Relaxed structures from a DFT study of Zr on C's site at the coherent twin boundary on (111) in C (Fd-3m)

They can include metastable forms and reference structures, such as a clean host or a free molecule. Learned potentials proposed many of the starting structures, and made any amorphous part.

A guest at one site (C431Zr), relaxed in r2SCAN:
432
Lattice="7.5515 -4.3599 0 0 8.7197 0 0 0 37.0507" pbc="T T T"
C 6.275 -2.186 1.48
C 2.505 -0.008 1.482
C 5.019 -0.009 1.487
C 7.537 -0.014 1.478
C 1.245 2.173 1.482
C 3.763 2.173 1.482
C 6.277 2.167 1.48
C 2.502 4.351 1.487
C 5.015 4.352 1.48
C 7.536 4.351 1.484
C 1.244 6.527 1.48
C 3.756 6.534 1.478
C 7.535 -2.911 1.992
C 3.76 -0.734 2
C 6.277 -0.736 1.998
C 2.508 1.448 1.991
C 5.019 1.444 2
C 7.536 1.431 1.984
C 1.244 3.624 2
C 3.759 3.624 2
C 6.273 3.622 1.991
C 2.501 5.804 1.998
C 5.008 5.811 1.984
C 1.247 7.981 1.992
C 7.529 -2.907 3.525
C 3.76 -0.734 3.545
C 6.275 -0.735 3.543
C 2.509 1.449 3.526
C 5.018 1.443 3.545
C 7.536 1.424 3.513
C 1.244 3.624 3.545
C 3.758 3.624 3.545
C 6.267 3.618 3.522
C 2.501 5.802 3.543
C 5.001 5.814 3.513
C 1.247 7.973 3.525
C 1.258 0.726 4.017
C 7.535 2.853 4.005
C 6.238 5.099 4.005
C 5.017 -1.46 4.056
C 7.535 -1.458 4.057
C 3.759 0.718 4.06
C 6.277 0.714 4.054
C 2.501 2.896 4.06
C 5.015 2.895 4.057
C 1.244 5.075 4.056
C 3.757 5.079 4.054
C 2.505 7.254 4.057
C 1.236 0.714 5.532
C 7.526 2.864 5.524
C 6.243 5.086 5.524
C 5.025 -1.459 5.61
C 7.534 -1.45 5.61
C 3.76 0.719 5.612
C 6.278 0.721 5.605
C 2.502 2.896 5.612
C 5.017 2.897 5.608
C 1.249 5.081 5.61
C 3.764 5.076 5.605
C 2.512 7.25 5.61
C 7.469 4.312 5.751
C 6.288 -2.178 6.126
C 2.508 -0.03 6.128
C 5.024 -0.003 6.126
C 7.541 0.007 6.131
C 1.228 2.187 6.128
C 3.758 2.169 6.133
C 6.277 2.169 6.116
C 2.509 4.352 6.126
C 5.017 4.352 6.116
C 1.258 6.534 6.126
C 3.777 6.527 6.131
Zr 0.335 0.193 7.607
C 3.798 -2.193 7.685
C 6.263 -2.093 7.708
C 2.6 -0.049 7.722
C 5.04 0.024 7.679
C 3.772 2.178 7.685
C 6.278 2.174 7.682
C 1.258 2.276 7.722
C -0.001 4.386 7.685
C 2.541 4.352 7.679
C 5.021 4.35 7.682
C 1.319 6.47 7.708
C 5.043 -2.901 8.212
C 3.842 -0.729 8.209
C 6.265 -0.66 8.199
C 5.024 1.445 8.196
C 2.518 1.454 8.238
C 3.763 3.629 8.196
C 1.289 3.691 8.209
C 0.009 5.817 8.212
C 2.561 5.755 8.199
C 6.16 3.556 8.251
C 7.504 -2.482 8.404
C 1.603 7.739 8.405
C 5.049 -2.9 9.786
C 1.347 -0.774 9.835
C 3.812 -0.72 9.791
C 6.293 -0.696 9.788
C 2.526 1.458 9.802
C 5.042 1.459 9.777
C 0.003 1.553 9.835
C 3.785 3.636 9.777
C 6.284 3.628 9.773
C 1.282 3.661 9.791
C 0.013 5.823 9.786
C 2.544 5.797 9.788
C 3.795 -2.177 10.302
C 6.287 -2.146 10.338
C 0.02 0.011 10.278
C 2.557 0.002 10.337
C 5.05 0.016 10.31
C 1.28 2.214 10.337
C 3.789 2.188 10.301
C 6.303 2.186 10.303
C 0.012 4.375 10.302
C 2.539 4.365 10.31
C 5.044 4.365 10.303
C 1.285 6.517 10.338
C 3.79 -2.173 11.847
C 0.018 0.011 11.831
C 3.791 2.189 11.847
C 6.306 2.186 11.843
C 0.013 4.369 11.847
C 5.046 4.368 11.843
C 6.295 -2.162 11.861
C 2.544 0.01 11.861
C 5.049 0.013 11.851
C 1.28 2.198 11.861
C 2.535 4.366 11.851
C 1.275 6.532 11.861
C 6.306 -3.624 12.354
C 2.534 -1.449 12.366
C 5.043 -1.441 12.369
C 1.276 0.737 12.358
C 3.795 0.738 12.369
C 6.307 0.736 12.361
C 0.012 2.919 12.366
C 2.536 2.917 12.369
C 5.049 2.915 12.357
C 1.274 5.088 12.369
C 3.791 5.094 12.361
C 0.015 7.273 12.354
C 6.306 -3.627 13.896
C 2.531 -1.447 13.902
C 5.044 -1.444 13.904
C 1.271 0.734 13.898
C 3.791 0.736 13.904
C 6.306 0.735 13.9
C 0.012 2.915 13.902
C 2.533 2.915 13.904
C 5.048 2.914 13.898
C 1.272 5.09 13.904
C 3.789 5.094 13.9
C 0.012 7.275 13.896
C 5.047 -2.899 14.412
C 1.271 -0.72 14.41
C 3.787 -0.719 14.416
C 6.304 -0.718 14.414
C 0.012 1.46 14.41
C 2.53 1.461 14.414
C 5.048 1.462 14.414
C 1.271 3.639 14.416
C 3.79 3.641 14.414
C 6.306 3.64 14.41
C 0.013 5.82 14.412
C 2.53 5.819 14.414
C 1.269 -0.721 15.95
C 0.01 1.459 15.95
C 6.304 3.639 15.949
C 5.045 -2.901 15.95
C 3.786 -0.72 15.952
C 6.303 -0.72 15.951
C 2.528 1.459 15.951
C 5.046 1.46 15.951
C 1.269 3.639 15.952
C 3.788 3.64 15.951
C 0.011 5.82 15.95
C 2.528 5.819 15.951
C 3.786 -2.174 16.464
C 6.303 -2.174 16.463
C 0.01 0.006 16.462
C 2.527 0.006 16.464
C 5.044 0.006 16.464
C 1.269 2.185 16.464
C 3.786 2.186 16.464
C 6.303 2.186 16.463
C 0.01 4.366 16.464
C 2.528 4.365 16.464
C 5.045 4.366 16.463
C 1.269 6.546 16.463
C 3.784 -2.175 18.001
C 6.301 -2.175 18.001
C 0.008 0.005 18.001
C 2.525 0.005 18.001
C 5.043 0.005 18.001
C 1.267 2.184 18.001
C 3.784 2.185 18.001
C 6.302 2.185 18.001
C 0.008 4.365 18.001
C 2.526 4.365 18.001
C 5.043 4.365 18.001
C 1.267 6.545 18.001
C 6.301 -3.629 18.513
C 2.525 -1.449 18.513
C 5.042 -1.449 18.514
C 1.266 0.731 18.514
C 3.783 0.731 18.514
C 6.301 0.731 18.514
C 0.008 2.911 18.513
C 2.525 2.911 18.514
C 5.042 2.911 18.514
C 1.266 5.091 18.514
C 3.784 5.091 18.514
C 0.008 7.271 18.513
C 6.299 -3.63 20.051
C 2.523 -1.45 20.051
C 5.04 -1.45 20.051
C 1.264 0.73 20.052
C 3.782 0.73 20.051
C 6.299 0.73 20.051
C 0.006 2.91 20.051
C 2.523 2.91 20.051
C 5.04 2.91 20.051
C 1.265 5.09 20.051
C 3.782 5.09 20.051
C 0.006 7.27 20.051
C 5.04 -2.903 20.564
C 1.264 -0.724 20.564
C 3.781 -0.724 20.564
C 6.298 -0.723 20.564
C 0.005 1.456 20.564
C 2.523 1.456 20.564
C 5.04 1.456 20.564
C 1.264 3.636 20.564
C 3.781 3.636 20.564
C 6.298 3.636 20.564
C 0.006 5.816 20.564
C 2.523 5.816 20.564
C 5.038 -2.905 22.102
C 1.262 -0.725 22.102
C 3.779 -0.725 22.102
C 6.297 -0.725 22.102
C 0.004 1.455 22.102
C 2.521 1.455 22.102
C 5.038 1.455 22.102
C 1.262 3.635 22.102
C 3.779 3.635 22.102
C 6.297 3.635 22.102
C 0.004 5.815 22.102
C 2.521 5.815 22.102
C 3.779 -2.178 22.614
C 6.296 -2.178 22.614
C 0.003 0.002 22.614
C 2.52 0.002 22.614
C 5.037 0.002 22.614
C 1.262 2.182 22.614
C 3.779 2.182 22.614
C 6.296 2.182 22.614
C 0.003 4.362 22.614
C 2.52 4.362 22.614
C 5.037 4.362 22.614
C 1.262 6.542 22.614
C 3.777 -2.179 24.152
C 6.294 -2.179 24.152
C 0.001 0.001 24.152
C 2.518 0.001 24.152
C 5.036 0.001 24.152
C 1.26 2.181 24.152
C 3.777 2.181 24.152
C 6.294 2.181 24.152
C 0.001 4.361 24.152
C 2.518 4.361 24.152
C 5.036 4.361 24.152
C 1.26 6.54 24.152
C 6.294 -3.633 24.664
C 2.518 -1.453 24.664
C 5.035 -1.453 24.664
C 1.259 0.727 24.664
C 3.776 0.727 24.664
C 6.294 0.727 24.664
C 0.001 2.907 24.664
C 2.518 2.907 24.664
C 5.035 2.907 24.664
C 1.259 5.087 24.664
C 3.776 5.087 24.664
C 0.001 7.267 24.664
C 5.033 -1.454 26.201
C 7.55 -1.454 26.201
C 1.258 0.726 26.201
C 3.775 0.726 26.201
C 6.292 0.726 26.201
C 2.516 2.906 26.201
C 5.033 2.906 26.201
C 7.55 2.906 26.201
C 1.258 5.086 26.201
C 3.775 5.086 26.201
C 6.292 5.086 26.201
C 2.516 7.266 26.201
C 7.55 -2.908 26.717
C 3.774 -0.728 26.717
C 6.291 -0.728 26.717
C 2.516 1.452 26.717
C 5.033 1.452 26.717
C 7.55 1.452 26.717
C 1.257 3.632 26.717
C 3.774 3.632 26.717
C 6.291 3.632 26.717
C 2.516 5.812 26.717
C 5.033 5.812 26.717
C 1.257 7.992 26.717
C 7.548 -2.909 28.279
C 3.772 -0.729 28.279
C 6.289 -0.729 28.279
C 2.513 1.451 28.279
C 5.031 1.451 28.279
C 7.548 1.451 28.279
C 1.255 3.631 28.279
C 3.772 3.631 28.279
C 6.289 3.631 28.279
C 2.513 5.811 28.279
C 5.031 5.811 28.279
C 1.255 7.991 28.279
C 5.03 -1.456 28.795
C 7.547 -1.456 28.795
C 1.254 0.724 28.795
C 3.771 0.724 28.795
C 6.289 0.724 28.795
C 2.513 2.904 28.795
C 5.03 2.904 28.795
C 7.547 2.904 28.795
C 1.254 5.084 28.795
C 3.771 5.084 28.795
C 6.289 5.084 28.795
C 2.513 7.264 28.795
C 5.028 -1.457 30.331
C 7.545 -1.457 30.331
C 1.252 0.723 30.331
C 3.77 0.723 30.331
C 6.287 0.723 30.331
C 2.511 2.903 30.331
C 5.028 2.903 30.331
C 7.545 2.903 30.331
C 1.252 5.083 30.331
C 3.77 5.083 30.331
C 6.287 5.083 30.331
C 2.511 7.263 30.331
C 6.286 -2.184 30.844
C 2.51 -0.004 30.844
C 5.028 -0.004 30.844
C 7.545 -0.004 30.844
C 1.252 2.176 30.844
C 3.769 2.176 30.844
C 6.286 2.176 30.844
C 2.511 4.356 30.844
C 5.028 4.356 30.844
C 7.545 4.356 30.844
C 1.252 6.536 30.844
C 3.769 6.536 30.844
C 6.284 -2.185 32.382
C 2.509 -0.005 32.382
C 5.026 -0.005 32.382
C 7.543 -0.005 32.382
C 1.25 2.175 32.382
C 3.767 2.175 32.382
C 6.284 2.175 32.382
C 2.509 4.355 32.382
C 5.026 4.355 32.382
C 7.543 4.355 32.381
C 1.25 6.535 32.382
C 3.767 6.535 32.382
C 7.542 -2.912 32.894
C 3.767 -0.732 32.894
C 6.284 -0.732 32.894
C 2.508 1.448 32.894
C 5.025 1.448 32.894
C 7.542 1.448 32.894
C 1.25 3.628 32.894
C 3.767 3.628 32.894
C 6.284 3.628 32.894
C 2.508 5.808 32.894
C 5.025 5.808 32.894
C 1.249 7.988 32.894
C 7.541 -2.913 34.432
C 3.765 -0.733 34.432
C 6.282 -0.733 34.432
C 2.507 1.447 34.432
C 5.024 1.447 34.432
C 7.541 1.447 34.432
C 1.248 3.627 34.432
C 3.765 3.627 34.432
C 6.282 3.627 34.432
C 2.506 5.807 34.432
C 5.023 5.807 34.432
C 1.247 7.987 34.432
C 5.023 -1.459 34.944
C 7.54 -1.461 34.943
C 1.247 0.72 34.945
C 3.765 0.72 34.945
C 6.281 0.719 34.944
C 2.506 2.9 34.945
C 5.023 2.9 34.944
C 7.54 2.9 34.945
C 1.247 5.079 34.944
C 3.764 5.08 34.944
C 6.281 5.08 34.945
C 2.505 7.26 34.943
C 5.02 -1.46 36.482
C 7.539 -1.462 36.48
C 1.246 0.719 36.483
C 3.763 0.72 36.483
C 6.28 0.718 36.482
C 2.505 2.899 36.483
C 5.021 2.899 36.481
C 7.538 2.898 36.483
C 1.246 5.078 36.482
C 3.761 5.08 36.482
C 6.279 5.079 36.483
C 2.503 7.259 36.48
C 6.278 -2.187 36.994
C 2.505 -0.008 36.995
C 5.021 -0.008 36.997
C 7.538 -0.012 36.993
C 1.246 2.173 36.995
C 3.764 2.173 36.995
C 6.278 2.17 36.994
C 2.504 4.352 36.997
C 5.019 4.352 36.994
C 7.538 4.352 36.996
C 1.245 6.531 36.994
C 3.759 6.534 36.993

A guest at one site (C431Zr), relaxed in r2SCAN:
432
Lattice="7.5515 -4.3599 0 0 8.7197 0 0 0 37.0507" pbc="T T T"
C 3.773 -2.178 1.482
C 6.291 -2.178 1.483
C 0.001 0 1.487
C 2.521 0.001 1.483
C 5.035 0 1.488
C 1.262 2.182 1.483
C 3.78 2.182 1.482
C 6.293 2.177 1.483
C 0.001 4.355 1.482
C 2.518 4.36 1.488
C 5.032 4.361 1.483
C 1.26 6.537 1.483
C 5.026 -2.902 1.989
C 1.263 -0.729 1.996
C 3.777 -0.726 2.001
C 6.293 -0.727 2.001
C 0.001 1.457 1.996
C 2.527 1.458 1.989
C 5.036 1.453 2.001
C 1.26 3.633 2.001
C 3.777 3.634 2.001
C 6.29 3.631 1.996
C 0.001 5.803 1.989
C 2.517 5.813 2.001
C 5.022 -2.899 3.52
C 1.267 -0.731 3.53
C 3.777 -0.726 3.545
C 6.293 -0.727 3.545
C 0.001 1.462 3.53
C 2.531 1.461 3.52
C 5.035 1.452 3.545
C 1.261 3.633 3.545
C 3.776 3.634 3.545
C 6.286 3.629 3.53
C 0.001 5.798 3.52
C 2.518 5.812 3.545
C 6.264 -3.616 4.017
C 1.289 0.744 4.017
C 0.001 7.232 4.017
C 2.522 -1.456 4.059
C 5.034 -1.453 4.057
C 3.778 0.727 4.057
C 6.294 0.725 4.057
C 0.001 2.91 4.059
C 2.519 2.907 4.057
C 5.032 2.904 4.059
C 1.26 5.085 4.057
C 3.775 5.087 4.057
C 6.28 -3.626 5.54
C 1.273 0.734 5.54
C 0.001 7.251 5.54
C 2.525 -1.458 5.61
C 5.038 -1.454 5.608
C 3.775 0.724 5.608
C 6.292 0.729 5.608
C 0.001 2.915 5.61
C 2.515 2.906 5.608
C 5.028 2.902 5.61
C 1.261 5.089 5.608
C 3.778 5.084 5.608
C 0.001 0 5.774
C 3.787 -2.186 6.13
C 6.3 -2.171 6.124
C 2.522 -0.011 6.124
C 5.035 0 6.124
C 1.253 2.189 6.124
C 3.766 2.174 6.13
C 6.283 2.181 6.124
C 5.031 4.349 6.124
C 0.001 4.372 6.13
C 2.518 4.36 6.124
C 1.271 6.541 6.124
C 3.795 -2.191 7.682
C 6.282 -2.109 7.699
Zr 0.001 0 7.727
C 2.585 -0.026 7.698
C 5.035 0 7.675
C 6.238 2.134 7.699
C 3.758 2.169 7.682
C 1.271 2.251 7.698
C 4.968 4.334 7.699
C 0.001 4.381 7.682
C 2.518 4.36 7.675
C 1.315 6.494 7.699
C 5.04 -2.909 8.217
C 3.833 -0.732 8.197
C 6.27 -0.676 8.197
C 5.003 1.407 8.197
C 2.514 1.45 8.217
C 3.72 3.628 8.197
C 1.283 3.684 8.197
C 0.001 5.818 8.217
C 2.551 5.767 8.197
C 1.589 -0.917 8.351
C 0.001 1.834 8.351
C 5.963 3.442 8.352
C 5.038 -2.908 9.787
C 1.334 -0.77 9.809
C 3.797 -0.729 9.781
C 6.285 -0.708 9.781
C 5.023 1.436 9.781
C 0.001 1.539 9.809
C 2.515 1.451 9.787
C 3.756 3.631 9.781
C 6.219 3.59 9.809
C 1.268 3.652 9.781
C 0.001 5.816 9.787
C 2.53 5.796 9.781
C 3.781 -2.183 10.298
C 6.283 -2.158 10.323
C 0.001 0 10.268
C 2.542 -0.002 10.323
C 5.035 0 10.307
C 1.27 2.202 10.323
C 3.772 2.177 10.298
C 6.28 2.159 10.323
C 0.001 4.365 10.298
C 2.518 4.36 10.307
C 5.01 4.358 10.323
C 1.273 6.519 10.323
C 3.777 -2.18 11.844
C 0.001 0 11.824
C 5.035 0 11.849
C 3.776 2.179 11.844
C 0.001 4.36 11.844
C 2.518 4.36 11.849
C 6.287 -2.172 11.851
C 2.528 0.002 11.851
C 1.266 2.188 11.851
C 6.29 2.169 11.851
C 5.025 4.362 11.851
C 1.263 6.529 11.851
C 1.261 0.728 12.35
C 6.291 -3.632 12.35
C 2.52 -1.455 12.36
C 5.032 -1.451 12.364
C 3.78 0.728 12.364
C 6.293 0.722 12.364
C 0.001 2.909 12.36
C 2.521 2.909 12.364
C 5.032 2.905 12.36
C 1.26 5.082 12.364
C 3.773 5.088 12.364
C 0.001 7.264 12.35
C 6.294 -3.634 13.892
C 2.519 -1.454 13.898
C 5.033 -1.453 13.9
C 1.258 0.726 13.892
C 3.778 0.728 13.9
C 6.294 0.724 13.9
C 0.001 2.907 13.898
C 2.52 2.907 13.9
C 5.034 2.906 13.898
C 1.259 5.084 13.9
C 3.775 5.087 13.9
C 0.001 7.267 13.892
C 5.035 -2.907 14.409
C 1.259 -0.727 14.407
C 3.776 -0.726 14.412
C 6.293 -0.727 14.412
C 0.001 1.453 14.407
C 2.518 1.453 14.409
C 5.036 1.453 14.412
C 1.26 3.632 14.412
C 3.777 3.633 14.412
C 6.294 3.633 14.407
C 0.001 5.813 14.409
C 2.517 5.813 14.412
C 5.036 -2.907 15.948
C 1.259 -0.727 15.947
C 3.776 -0.727 15.949
C 6.294 -0.727 15.949
C 0.001 1.453 15.947
C 2.517 1.453 15.948
C 5.035 1.453 15.949
C 1.259 3.632 15.949
C 3.777 3.633 15.949
C 6.294 3.633 15.947
C 0.001 5.813 15.948
C 2.517 5.813 15.949
C 3.776 -2.18 16.461
C 6.294 -2.181 16.461
C 0.001 0 16.46
C 2.517 0 16.461
C 5.035 0 16.462
C 1.259 2.179 16.461
C 3.776 2.18 16.461
C 6.294 2.18 16.461
C 0.001 4.36 16.461
C 2.518 4.36 16.462
C 5.035 4.36 16.461
C 1.259 6.54 16.461
C 3.777 -2.18 17.999
C 6.294 -2.181 17.999
C 0.001 0 17.998
C 2.517 0 17.999
C 5.035 0 17.999
C 1.259 2.179 17.999
C 3.776 2.18 17.999
C 6.294 2.18 17.999
C 0.001 4.36 17.999
C 2.518 4.36 17.999
C 5.035 4.36 17.999
C 1.259 6.54 17.999
C 6.294 -3.634 18.511
C 2.518 -1.454 18.511
C 5.035 -1.454 18.512
C 1.259 0.726 18.511
C 3.776 0.726 18.512
C 6.294 0.726 18.512
C 0.001 2.906 18.511
C 2.518 2.906 18.512
C 5.035 2.906 18.511
C 1.259 5.086 18.512
C 3.777 5.086 18.512
C 0.001 7.266 18.511
C 6.294 -3.634 20.05
C 2.518 -1.454 20.05
C 5.035 -1.454 20.05
C 1.259 0.726 20.05
C 3.776 0.726 20.05
C 6.294 0.726 20.05
C 0.001 2.906 20.05
C 2.518 2.906 20.05
C 5.035 2.906 20.05
C 1.259 5.086 20.05
C 3.776 5.086 20.05
C 0.001 7.266 20.05
C 5.035 -2.907 20.562
C 1.259 -0.727 20.562
C 3.776 -0.727 20.562
C 6.294 -0.727 20.562
C 0.001 1.453 20.562
C 2.518 1.453 20.562
C 5.035 1.453 20.562
C 1.259 3.633 20.562
C 3.776 3.633 20.562
C 6.294 3.633 20.562
C 0.001 5.813 20.562
C 2.518 5.813 20.562
C 5.035 -2.907 22.1
C 1.259 -0.727 22.1
C 3.776 -0.727 22.1
C 6.294 -0.727 22.1
C 0.001 1.453 22.1
C 2.518 1.453 22.1
C 5.035 1.453 22.1
C 1.259 3.633 22.1
C 3.776 3.633 22.1
C 6.294 3.633 22.1
C 0.001 5.813 22.1
C 2.518 5.813 22.1
C 3.776 -2.18 22.613
C 6.294 -2.18 22.613
C 0.001 0 22.613
C 2.518 0 22.613
C 5.035 0 22.613
C 1.259 2.18 22.613
C 3.776 2.18 22.613
C 6.294 2.18 22.613
C 0.001 4.36 22.613
C 2.518 4.36 22.613
C 5.035 4.36 22.613
C 1.259 6.539 22.613
C 3.776 -2.18 24.151
C 6.294 -2.18 24.151
C 0.001 0 24.151
C 2.518 0 24.151
C 5.035 0 24.151
C 1.259 2.18 24.151
C 3.776 2.18 24.151
C 6.294 2.18 24.151
C 0.001 4.36 24.151
C 2.518 4.36 24.151
C 5.035 4.36 24.151
C 1.259 6.539 24.151
C 6.294 -3.634 24.664
C 2.518 -1.454 24.664
C 5.035 -1.454 24.664
C 1.259 0.726 24.664
C 3.776 0.726 24.664
C 6.294 0.726 24.664
C 0.001 2.906 24.664
C 2.518 2.906 24.664
C 5.035 2.906 24.664
C 1.259 5.086 24.664
C 3.776 5.086 24.664
C 0.001 7.266 24.664
C 6.294 -3.634 26.2
C 2.518 -1.454 26.2
C 5.035 -1.454 26.2
C 1.259 0.726 26.2
C 3.776 0.726 26.2
C 6.294 0.726 26.2
C 0.001 2.906 26.2
C 2.518 2.906 26.2
C 5.035 2.906 26.2
C 1.259 5.086 26.2
C 3.776 5.086 26.2
C 0.001 7.266 26.2
C 5.035 -2.907 26.717
C 1.259 -0.727 26.717
C 3.776 -0.727 26.717
C 6.294 -0.727 26.717
C 0.001 1.453 26.717
C 2.518 1.453 26.717
C 5.035 1.453 26.717
C 1.259 3.633 26.717
C 3.776 3.633 26.717
C 6.294 3.633 26.717
C 0.001 5.813 26.717
C 2.518 5.813 26.717
C 5.035 -2.907 28.279
C 1.259 -0.727 28.279
C 3.776 -0.727 28.279
C 6.294 -0.727 28.279
C 0.001 1.453 28.279
C 2.518 1.453 28.279
C 5.035 1.453 28.279
C 1.259 3.633 28.279
C 3.776 3.633 28.279
C 6.294 3.633 28.279
C 0.001 5.813 28.279
C 2.518 5.813 28.279
C 6.294 -3.634 28.795
C 2.518 -1.454 28.795
C 5.035 -1.454 28.795
C 1.259 0.726 28.795
C 3.776 0.726 28.795
C 6.294 0.726 28.795
C 0.001 2.906 28.795
C 2.518 2.906 28.795
C 5.035 2.906 28.795
C 1.259 5.086 28.795
C 3.776 5.086 28.795
C 0.001 7.266 28.795
C 6.294 -3.634 30.332
C 2.518 -1.454 30.332
C 5.035 -1.454 30.332
C 1.259 0.726 30.332
C 3.776 0.726 30.332
C 6.294 0.726 30.332
C 0.001 2.906 30.332
C 2.518 2.906 30.332
C 5.035 2.906 30.332
C 1.259 5.086 30.332
C 3.776 5.086 30.332
C 0.001 7.266 30.332
C 3.776 -2.18 30.845
C 6.294 -2.18 30.845
C 0.001 0 30.845
C 2.518 0 30.845
C 5.035 0 30.845
C 1.259 2.18 30.845
C 3.776 2.18 30.845
C 6.294 2.18 30.845
C 0.001 4.36 30.845
C 2.518 4.36 30.845
C 5.035 4.36 30.845
C 1.259 6.539 30.845
C 3.776 -2.18 32.383
C 6.294 -2.18 32.383
C 0.001 0 32.382
C 2.518 0 32.383
C 5.035 0 32.383
C 1.259 2.18 32.383
C 3.777 2.18 32.383
C 6.294 2.18 32.383
C 0.001 4.36 32.383
C 2.518 4.36 32.383
C 5.035 4.36 32.383
C 1.259 6.539 32.383
C 5.035 -2.907 32.895
C 1.259 -0.727 32.895
C 3.776 -0.727 32.895
C 6.294 -0.727 32.895
C 0.001 1.453 32.895
C 2.518 1.453 32.895
C 5.035 1.453 32.895
C 1.259 3.633 32.895
C 3.777 3.633 32.895
C 6.294 3.633 32.895
C 0.001 5.813 32.895
C 2.518 5.813 32.895
C 5.035 -2.907 34.434
C 1.259 -0.727 34.433
C 3.776 -0.727 34.433
C 6.294 -0.727 34.433
C 0.001 1.453 34.433
C 2.518 1.453 34.434
C 5.035 1.453 34.433
C 1.259 3.633 34.433
C 3.777 3.633 34.433
C 6.294 3.633 34.433
C 0.001 5.813 34.434
C 2.518 5.813 34.433
C 6.294 -3.633 34.946
C 2.517 -1.453 34.945
C 5.035 -1.453 34.946
C 1.259 0.726 34.946
C 3.777 0.726 34.946
C 6.294 0.726 34.946
C 0.001 2.906 34.945
C 2.518 2.907 34.946
C 5.036 2.907 34.945
C 1.259 5.086 34.946
C 3.776 5.086 34.946
C 0.001 7.266 34.946
C 6.293 -3.633 36.485
C 2.517 -1.453 36.483
C 5.034 -1.453 36.484
C 1.26 0.727 36.485
C 3.777 0.727 36.484
C 6.294 0.725 36.484
C 0.001 2.906 36.483
C 2.519 2.907 36.484
C 5.036 2.907 36.483
C 1.259 5.085 36.484
C 3.776 5.087 36.484
C 0.001 7.266 36.485
C 3.774 -2.179 36.995
C 6.293 -2.179 36.996
C 0.001 0 36.998
C 2.519 0 36.996
C 5.035 0 36.998
C 1.26 2.181 36.996
C 3.779 2.181 36.995
C 6.293 2.179 36.996
C 0.001 4.357 36.995
C 2.518 4.36 36.998
C 5.034 4.36 36.996
C 1.26 6.538 36.996
